Relaxed structures from a DFT study of gaseous Se(NCO)2; name: bis(isocyanato)selenium

They can include metastable forms and fragments. An ion may have rearranged or come apart. Learned potentials proposed many of the starting structures.

The neutral form of Se(NCO)2 (2 C, 2 N, 2 O and 1 Se atoms, singlet), relaxed in ωB97X-D3(BJ):
7
pbc="F F F"
Se -0.145 1.471 -0.509
O 2.214 -1.3 -1.547
C 1.254 -0.656 -1.472
N 0.187 -0.066 -1.46
O -2.065 -0.394 2.165
C -1.208 0.179 1.637
N -0.237 0.764 1.186

The cation of Se(NCO)2 (2 C, 2 N, 2 O and 1 Se atoms, charge +1, doublet), relaxed in ωB97X-D3(BJ):
7
pbc="F F F"
Se -0.271 1.244 -0.737
O 1.691 -1.57 -2.286
C 1.091 -0.951 -1.54
N 0.448 -0.361 -0.658
O -1 -0.219 2.629
C -0.97 0.504 1.749
N -0.989 1.353 0.843

The anion of Se(NCO)2 (2 C, 2 N, 2 O and 1 Se atoms, charge -1, doublet), relaxed in ωB97X-D3(BJ):
7
pbc="F F F"
Se -0.028 1.05 -0.373
O 1.805 -2.022 -2.549
C 1.423 -0.949 -2.191
N 1.064 0.142 -1.874
O -1.752 -0.047 3.279
C -1.413 0.58 2.322
N -1.099 1.245 1.384
